Relaxed crystal structures

SnNbSe4 (P63/mmc), relaxed in r2SCAN+rVV10:
{"group": "P6_3/mmc", "cell": {"a": 3.647, "c": 27.639}, "sites": [["Sn", "2b", 0, 0, 0.25], ["Nb", "2a", 0, 0, 0], ["Se", "4f", "1/3", "2/3", 0.057], ["Se", "4f", "1/3", "2/3", 0.1877]]}

SnNbSe4 (P3m1), relaxed in r2SCAN+rVV10:
{"group": "P3m1", "cell": {"a": 3.643, "c": 12.782}, "sites": [["Nb", "1a", 0, 0, 0], ["Se", "1b", "1/3", "2/3", 0.1265], ["Se", "1b", "1/3", "2/3", 0.8729], ["Sn", "1b", "1/3", "2/3", 0.5004], ["Se", "1c", "2/3", "1/3", 0.3725], ["Se", "1a", 0, 0, 0.6282]]}

SnNbSe4 (P312), relaxed in r2SCAN+rVV10:
{"group": "P312", "cell": {"a": 6.813, "c": 44.319}, "sites": [["Nb", "1a", 0, 0, 0], ["Nb", "3j", 0.5, 0.5, 0], ["Se", "2i", "2/3", "1/3", 0.0381], ["Se", "6l", 0.1667, 0.3333, 0.0381], ["Nb", "2g", 0, 0, 0.1459], ["Nb", "6l", 0.499, -0.0002, 0.146], ["Se", "2h", "1/3", "2/3", 0.108], ["Se", "6l", 0.3335, 0.1674, 0.1079], ["Se", "2h", "1/3", "2/3", 0.1844], ["Se", "6l", 0.3334, 0.1686, 0.1841], ["Sn", "2g", 0, 0, 0.2956], ["Sn", "2h", "1/3", "2/3", 0.2961], ["Sn", "2i", "2/3", "1/3", 0.2956], ["Se", "6l", 0.3332, -0.0029, 0.261], ["Se", "6l", 0.6684, 0.0017, 0.3305], ["Sn", "2g", 0, 0, 0.4317], ["Sn", "2h", "1/3", "2/3", 0.4318], ["Sn", "2i", "2/3", "1/3", 0.4317], ["Se", "6l", 0.3333, -0.0003, 0.397], ["Se", "6l", 0.6668, 0.0002, 0.4665]]}

SnNbSe4 (C2/m), relaxed in r2SCAN+rVV10:
{"group": "C2/m", "cell": {"a": 6.77, "b": 12.132, "c": 6.901, "beta": 103.71}, "sites": [["Nb", "4g", 0, 0.1279, 0], ["Sn", "4h", 0.5, 0.1477, 0.5], ["Se", "4i", 0.3272, 0, 0.095], ["Se", "4i", 0.0911, 0, 0.3235], ["Se", "8j", 0.2499, 0.283, 0.2262]]}

SnNbSe4 (P-1), relaxed in r2SCAN+rVV10:
{"group": "P-1", "cell": {"a": 7.651, "b": 6.424, "c": 6.104, "alpha": 90.2, "beta": 89.43, "gamma": 91.09}, "sites": [["Nb", "2i", 0.0948, 0.2212, -0.0129], ["Sn", "2i", 0.6091, 0.2587, -0.0246], ["Se", "2i", 0.1161, 0.5681, 0.2451], ["Se", "2i", 0.655, 0.585, 0.2513], ["Se", "2i", 0.8776, 0.0837, 0.2712], ["Se", "2i", 0.3592, 0.0966, 0.2455]]}

SnNbSe4 (P312), relaxed in r2SCAN+rVV10:
{"group": "P312", "cell": {"a": 6.803, "c": 45.861}, "sites": [["Nb", "1a", 0, 0, 0], ["Nb", "3j", 0.5002, 0.4998, 0], ["Se", "2i", "2/3", "1/3", 0.0371], ["Se", "6l", 0.168, 0.3335, 0.0369], ["Nb", "2g", 0, 0, 0.2894], ["Nb", "6l", 0.4998, -0.0005, 0.2894], ["Se", "2h", "1/3", "2/3", 0.2523], ["Se", "6l", 0.3335, 0.1654, 0.2525], ["Se", "2h", "1/3", "2/3", 0.3265], ["Se", "6l", 0.3334, 0.1679, 0.3263], ["Sn", "2g", 0, 0, 0.1447], ["Sn", "2h", "1/3", "2/3", 0.1441], ["Sn", "2i", "2/3", "1/3", 0.1452], ["Se", "6l", 0.3362, 0.005, 0.111], ["Se", "6l", 0.6638, -0.005, 0.1783], ["Sn", "2g", 0, 0, 0.4342], ["Sn", "2h", "1/3", "2/3", 0.4346], ["Sn", "2i", "2/3", "1/3", 0.4342], ["Se", "6l", 0.3332, -0.0026, 0.4007], ["Se", "6l", 0.6681, 0.0014, 0.468]]}

SnNbSe4 (P2/m), relaxed in r2SCAN+rVV10:
{"group": "P2/m", "cell": {"a": 8.974, "b": 3.669, "c": 13.825, "beta": 107.23}, "sites": [["Sn", "1a", 0, 0, 0], ["Sn", "2n", 0.3526, 0.5, 0.1705], ["Nb", "1f", 0, 0.5, 0.5], ["Nb", "2m", 0.2843, 0, 0.6425], ["Se", "2m", -0.0041, 0, 0.3607], ["Se", "2m", 0.312, 0, 0.0229], ["Se", "2m", 0.399, 0, 0.3174], ["Se", "2n", 0.0399, 0.5, 0.1468], ["Se", "2n", 0.3006, 0.5, 0.5157], ["Se", "2n", 0.3338, 0.5, 0.7886]]}

SnNbSe4 (P2/m), relaxed in optB86b-vdW:
{"group": "P2/m", "cell": {"a": 8.917, "b": 3.661, "c": 13.705, "beta": 106.33}, "sites": [["Sn", "1a", 0, 0, 0], ["Sn", "2n", 0.3573, 0.5, 0.169], ["Nb", "1f", 0, 0.5, 0.5], ["Nb", "2m", 0.2796, 0, 0.6408], ["Se", "2m", 0.002, 0, 0.359], ["Se", "2m", 0.3149, 0, 0.0175], ["Se", "2m", 0.4039, 0, 0.3202], ["Se", "2n", 0.0417, 0.5, 0.1504], ["Se", "2n", 0.3019, 0.5, 0.5125], ["Se", "2n", 0.3251, 0.5, 0.7884]]}
